Relaxed structures: I4/mcm FeSn2(100) on P63mc GaN(10-10)

1 cell of FeSn2(100) on 2 of GaN(10-10), with [001] along [0001]; the film is strained by −2.2% and −2.9% in the plane and +2.8% along its normal. The learned potential PET-MAD placed the film on the substrate, for up to three pairs of terminations. DFT then relaxed up to 6 Å on each side of the interface, with the rest of the substrate held and the rest of the film rigid, and the same atoms of each slab alone.

The interface (8 Fe, 28 Ga, 28 N and 16 Sn atoms), relaxed in r2SCAN+rVV10:
80
Lattice="0 5.1828 0 -6.3647 0 0 0 0 44.8" pbc="T T F"
N -3.182 3.224 6.726
N 0.001 3.224 6.726
Ga -3.184 5.015 6.99
Ga -0.001 5.015 6.99
Ga -4.772 2.605 7.531
Ga -1.59 2.605 7.531
N -4.774 0.658 7.605
N -1.592 0.658 7.605
N -4.773 3.223 9.451
N -1.59 3.223 9.451
Ga -4.774 5.163 9.505
Ga -1.592 5.163 9.505
N -3.184 0.646 10.369
N -0.002 0.646 10.369
Ga -6.364 2.606 10.359
Ga -3.181 2.606 10.359
Ga -3.182 0 12.207
Ga 0 0 12.207
N -3.182 3.23 12.207
N 0 3.23 12.207
N -4.774 0.639 13.126
N -1.591 0.639 13.126
Ga -4.774 2.591 13.126
Ga -1.591 2.591 13.126
Ga -4.774 0 14.963
Ga -1.591 0 14.963
N -4.774 3.23 14.963
N -1.591 3.23 14.963
N -3.182 0.639 15.882
N 0 0.639 15.882
Ga -3.182 2.591 15.882
Ga 0 2.591 15.882
Ga -3.182 0 17.719
Ga 0 0 17.719
N -3.182 3.23 17.719
N 0 3.23 17.719
N -4.774 0.639 18.638
N -1.591 0.639 18.638
Ga -4.774 2.591 18.638
Ga -1.591 2.591 18.638
Ga -4.788 0.001 20.473
Ga -1.586 0.004 20.473
N -4.783 3.233 20.468
N -1.573 3.234 20.477
N -0.005 0.64 21.409
N -3.19 0.651 21.353
Ga -6.352 2.591 21.418
Ga -3.182 2.593 21.351
Ga -3.199 0.019 23.186
N -3.176 3.263 23.162
Ga -0.018 0.007 23.267
N -6.32 3.237 23.283
N -4.783 0.663 24.104
N -1.629 0.655 24.111
Ga -1.59 2.604 24.094
Ga -4.684 2.602 24.224
Fe -2.09 0.857 25.998
Sn -4.599 5.034 26.138
Fe -2.501 3.349 26.267
Sn -0.028 2.173 27.089
Sn -1.247 4.731 28.208
Sn -3.492 2.068 28.331
Fe -5.647 0.824 29.516
Fe -5.638 3.354 29.48
Sn -3.434 4.688 30.342
Sn -1.459 2.104 30.483
Sn -4.601 2.096 31.666
Sn -0.288 4.687 31.666
Fe -2.444 0.8 32.752
Fe -2.444 3.392 32.752
Sn -0.288 2.096 33.837
Sn -4.601 4.687 33.837
Sn -3.47 2.096 35.035
Sn -1.419 4.687 35.035
Fe -5.627 0.8 36.12
Fe -5.627 3.392 36.12
Sn -1.419 2.096 37.206
Sn -3.47 4.687 37.206
Sn -4.601 2.096 38.403
Sn -0.288 4.687 38.403

The strained slab of I4/mcm FeSn2(100) alone (8 Fe and 16 Sn atoms), relaxed in r2SCAN+rVV10:
24
Lattice="0 5.1828 0 -6.3647 0 0 0 0 25.6" pbc="T T F"
Fe -3.099 0.817 6.934
Fe -3.1 3.47 6.934
Sn -0.813 2.143 7.529
Sn -5.367 4.735 7.532
Sn -4.194 2.143 8.944
Sn -1.987 4.735 8.973
Fe -6.273 0.85 10.006
Fe -6.273 3.436 10.006
Sn -2.092 2.143 11.057
Sn -4.098 4.734 11.069
Sn -5.251 2.143 12.257
Sn -0.938 4.734 12.257
Fe -3.094 0.847 13.343
Fe -3.094 3.439 13.343
Sn -0.938 2.143 14.429
Sn -5.251 4.734 14.429
Sn -4.12 2.143 15.626
Sn -2.069 4.734 15.626
Fe -6.277 0.847 16.712
Fe -6.277 3.439 16.712
Sn -2.069 2.143 17.797
Sn -4.12 4.734 17.797
Sn -5.251 2.143 18.994
Sn -0.938 4.734 18.994

The interface (8 Fe, 28 Ga, 28 N and 16 Sn atoms), relaxed in r2SCAN+rVV10:
80
Lattice="0 5.1828 0 -6.3647 0 0 0 0 44.8" pbc="T T F"
N -3.182 3.224 6.532
N 0.001 3.224 6.532
Ga -3.184 5.015 6.796
Ga -0.001 5.015 6.796
Ga -4.772 2.605 7.336
Ga -1.59 2.605 7.336
N -4.774 0.658 7.41
N -1.592 0.658 7.41
N -4.773 3.223 9.257
N -1.59 3.223 9.257
Ga -4.774 5.163 9.311
Ga -1.592 5.163 9.311
N -3.184 0.646 10.174
N -0.002 0.646 10.174
Ga -6.364 2.606 10.164
Ga -3.181 2.606 10.164
Ga -3.182 0 12.013
Ga 0 0 12.013
N -3.182 3.23 12.013
N 0 3.23 12.013
N -4.774 0.639 12.932
N -1.591 0.639 12.932
Ga -4.774 2.591 12.932
Ga -1.591 2.591 12.932
Ga -4.774 0 14.769
Ga -1.591 0 14.769
N -4.774 3.23 14.769
N -1.591 3.23 14.769
N -3.182 0.639 15.688
N 0 0.639 15.688
Ga -3.182 2.591 15.688
Ga 0 2.591 15.688
Ga -3.182 0 17.525
Ga 0 0 17.525
N -3.182 3.23 17.525
N 0 3.23 17.525
N -4.774 0.639 18.444
N -1.591 0.639 18.444
Ga -4.774 2.591 18.444
Ga -1.591 2.591 18.444
Ga -4.792 0.009 20.283
Ga -1.591 0.003 20.281
N -4.761 3.238 20.276
N -1.587 3.232 20.283
N -3.188 0.645 21.168
N -0.02 0.642 21.213
Ga -6.35 2.588 21.176
Ga -3.176 2.589 21.193
Ga -3.25 0.015 22.999
N -6.314 3.254 22.997
Ga -6.359 0.02 23.098
N -3.158 3.25 23.067
N -4.779 0.652 23.921
N -1.667 0.665 23.929
Ga -4.739 2.525 23.926
Ga -1.537 2.61 23.9
Sn -2.393 0.373 25.957
Sn -0.192 3.103 26.196
Fe -4.385 1.791 27.152
Fe -4.392 4.324 27.194
Sn -0.229 0.489 28.001
Sn -2.271 3.039 28.214
Sn -3.409 0.463 29.397
Sn -5.452 3.07 29.416
Fe -1.24 4.371 30.45
Fe -1.241 1.765 30.456
Sn -5.448 0.478 31.518
Sn -3.397 3.07 31.518
Sn -2.266 0.478 32.715
Sn -0.214 3.07 32.715
Fe -4.422 1.774 33.801
Fe -4.422 4.365 33.801
Sn -0.214 0.478 34.886
Sn -2.266 3.07 34.886
Sn -3.397 0.478 36.084
Sn -5.448 3.07 36.084
Fe -1.24 1.774 37.169
Fe -1.24 4.365 37.169
Sn -5.448 0.478 38.255
Sn -3.397 3.07 38.255

The strained slab of I4/mcm FeSn2(100) alone (8 Fe and 16 Sn atoms), relaxed in r2SCAN+rVV10:
24
Lattice="0 5.1828 0 -6.3647 0 0 0 0 25.6" pbc="T T F"
Sn -2.593 0.634 6.614
Sn -6.315 3.23 6.613
Fe -4.454 1.931 8.002
Fe -4.454 4.522 8.003
Sn -0.316 0.635 8.668
Sn -2.226 3.226 8.666
Sn -3.401 0.634 10.085
Sn -5.507 3.226 10.085
Fe -1.271 1.929 11.13
Fe -1.272 4.52 11.13
Sn -5.48 0.631 12.201
Sn -3.429 3.223 12.201
Sn -2.297 0.631 13.399
Sn -0.246 3.223 13.399
Fe -4.454 1.927 14.484
Fe -4.454 4.518 14.484
Sn -0.246 0.631 15.57
Sn -2.297 3.223 15.57
Sn -3.429 0.631 16.767
Sn -5.48 3.223 16.767
Fe -1.272 1.927 17.853
Fe -1.272 4.518 17.853
Sn -5.48 0.631 18.939
Sn -3.429 3.223 18.939
